Relaxed point defects in NaGaO2 (Pbca)

Each is one defect in a periodic cell, named by the atoms that it adds and removes. Nearby atoms may have rearranged, and its site needn't be the most stable one. Unless it was free, the lattice is the bulk crystal's, which may come from another functional.

One interstitial Fe atom (FeGa32Na32O64, net moment 3.5 μB), relaxed in r2SCAN with the lattice free:
129
Lattice="-10.6325 -0.0199 -0.0284 5.2962 -10.6537 0.0228 -10.5736 10.6318 14.7248" pbc="T T T"
Fe -4.173 -9.972 0.104
O -3.491 -8.231 0.608
O 1.871 -8.19 0.641
O 0.832 -3.022 0.632
O -4.52 -2.895 0.67
Ga -1.616 -8.29 0.926
Ga 3.709 -8.212 0.903
Na 1.462 -5.293 0.901
Na -3.872 -5.18 0.891
Ga -1.018 -3.018 0.87
Ga -6.359 -2.942 0.896
Na -4.072 0.209 0.932
O -1.606 -4.727 1.25
O -6.252 0.666 1.242
O -0.94 0.684 1.172
O -6.924 -4.688 1.25
Na -9.562 -1.284 2.006
O -6.946 -2.028 2.396
O -1.289 -1.999 2.403
O -6.513 -7.415 2.48
O -1.306 -7.424 2.52
Ga -6.867 -0.209 2.734
Ga -1.538 -0.183 2.725
Na -4.335 -8.264 2.806
Na 0.962 -8.187 2.808
Ga -6.348 -5.605 2.756
Ga -1.08 -5.617 2.784
Na -3.454 -3.042 2.779
Na -8.58 -3.495 2.938
O 0.721 -5.306 3.073
O -4.595 -5.125 3.072
O -3.275 0.303 3.069
O -8.566 0.377 3.185
O -7.304 -5.051 4.245
O -1.958 -5.017 4.284
O -5.947 0.119 4.297
O -11.26 0.187 4.258
Na -6.21 -2.787 4.541
Na -12.278 2.34 4.54
Ga -9.02 -5.686 4.629
Ga -3.694 -5.588 4.618
Na -0.948 -2.833 4.567
Ga -4.165 -0.271 4.589
Na -7.055 2.272 4.554
Ga -9.494 -0.233 4.664
O -9.345 -2.083 4.781
O -3.98 -2.095 4.819
O -3.77 3.19 4.924
O -9.144 3.253 4.888
O -9.528 -4.714 6.105
O -4.198 -4.7 6.151
O -9.029 0.617 6.213
O -3.7 0.57 6.162
Na -6.469 -5.132 6.401
Na -1.17 -5.133 6.45
Ga -8.963 -2.958 6.385
Ga -3.632 -2.948 6.424
Na -12.058 0.151 6.44
Na -6.732 0.14 6.451
Ga -4.25 2.319 6.475
Ga -9.577 2.386 6.46
O -7.133 -2.883 6.676
O -1.805 -2.88 6.718
O -11.411 2.407 6.693
O -6.087 2.389 6.701
O -9.787 -2.425 7.948
O -4.479 -2.413 7.971
O -14.068 2.847 8.007
O -8.744 2.946 7.999
Na -14.689 5.144 8.207
Ga -11.616 -2.38 8.255
Ga -6.311 -2.371 8.253
Na -9.117 -0.197 8.322
Na -3.795 -0.181 8.307
Ga -12.232 2.932 8.259
Ga -6.911 2.947 8.257
Na -9.445 5.173 8.263
O -11.729 4.706 8.517
O -12.16 -0.63 8.579
O -6.847 -0.621 8.569
O -6.322 4.689 8.562
O -12.045 -3.276 9.808
O -6.713 -3.258 9.817
O -11.736 2.061 9.809
O -6.514 2.066 9.831
Na -8.925 -2.487 10.135
Na -3.619 -2.459 10.136
Ga -11.653 0.247 10.12
Ga -6.343 0.251 10.113
Na -9.607 2.938 10.148
Na -15.052 3.047 10.098
Ga -12.193 5.582 10.073
Ga -6.858 5.58 10.089
O -4.597 -0.286 10.448
O -8.627 5.119 10.398
O -13.972 5.176 10.372
O -9.926 -0.325 10.472
O -7.241 -0.247 11.641
O -16.597 5.056 11.596
O -11.292 5.069 11.598
O -12.562 -0.191 11.677
Na -16.866 8.282 11.846
Ga -14.331 0.285 11.902
Na -12.256 2.881 11.905
Na -7.001 2.941 11.93
Ga -14.856 5.596 11.929
Ga -9.541 5.575 11.933
Na -11.531 8.264 11.874
Ga -9.001 0.222 11.966
O -14.488 2.119 12.103
O -9.16 2.042 12.231
O -14.752 7.407 12.24
O -9.39 7.396 12.231
O -14.901 -0.666 13.479
O -14.303 4.715 13.46
O -9.026 4.689 13.466
O -9.414 -0.62 13.565
Ga -14.916 2.987 13.686
Na -17.418 5.258 13.743
Na -6.664 -0.267 13.833
Ga -9.557 2.932 13.795
Na -12.054 5.161 13.771
Ga -19.562 8.202 13.778
Ga -14.28 8.24 13.809
Na -11.731 -0.213 13.852
O -12.435 8.115 14.04
O -17.729 8.158 14.013
O -11.392 2.916 14.096
O -16.73 3.048 14.057
